Relaxed structures from a DFT study of one Mo atom on free-standing monolayer h-BN with a six-atom hole (one ring) whose 6 rim atoms each carry one H

They can include metastable forms and reference structures, such as a clean host or a free molecule. Learned potentials proposed many of the starting structures, and made any amorphous part.

A slab (B33H6N33), relaxed in r2SCAN+rVV10:
72
Lattice="14.9964 0 0 -7.4982 12.9873 0 0 0 14" pbc="T T F"
H 7.497 11.28 6.95
N 3.752 0.748 7.002
N 6.25 0.742 7.002
N 8.743 0.742 7.003
N 11.241 0.748 7.007
H 1.494 0.883 7.021
H 13.499 0.883 7.028
B 2.529 1.481 7.016
B 5.005 1.466 7.004
B 7.497 1.464 7.003
B 9.988 1.466 7.007
B 12.464 1.481 7.021
N 2.506 2.906 7.023
N 5.001 2.908 7.008
N 7.497 2.907 7.005
N 9.992 2.908 7.01
N 12.487 2.906 7.026
N -0.002 2.97 7.044
B -1.253 3.637 7.032
B 1.25 3.637 7.03
B 3.755 3.632 7.014
B 6.249 3.628 7.005
B 8.744 3.628 7.006
B 11.239 3.632 7.016
N -1.255 5.079 7.022
N 1.252 5.079 7.021
N 3.75 5.072 7.011
N 6.248 5.07 7.002
N 8.745 5.07 7.002
N 11.243 5.072 7.011
B -2.502 5.795 7.013
B -0.002 5.795 7.018
B 2.499 5.795 7.012
B 4.998 5.791 7.002
B 7.497 5.789 6.997
B 9.995 5.791 7.002
N -2.501 7.235 7.004
N -0.002 7.237 7.01
N 2.497 7.235 7.004
N 4.997 7.231 6.994
N 7.497 7.23 6.988
N 9.996 7.231 6.993
B 6.246 7.947 6.985
B 8.747 7.947 6.984
B -3.749 7.953 6.995
B -1.251 7.957 7.004
B 1.247 7.957 7.005
B 3.745 7.953 6.996
N -3.745 9.392 6.987
N -1.25 9.398 6.999
N 1.246 9.398 7
N 3.742 9.392 6.99
N 6.25 9.391 6.975
N 8.743 9.391 6.973
B -4.993 10.114 6.977
B -2.498 10.119 6.993
B -0.002 10.12 6.999
B 2.495 10.119 6.995
B 4.99 10.114 6.981
B 7.497 10.084 6.965
N -4.944 11.531 6.976
N 4.941 11.531 6.982
N -2.492 11.563 6.994
N -0.002 11.563 7
N 2.489 11.563 6.997
H -5.814 12.034 6.971
H 5.811 12.034 6.978
B -3.742 12.282 6.991
B -1.248 12.285 6.999
B 1.245 12.285 7
B 3.738 12.282 6.996
H -0.002 1.966 7.05
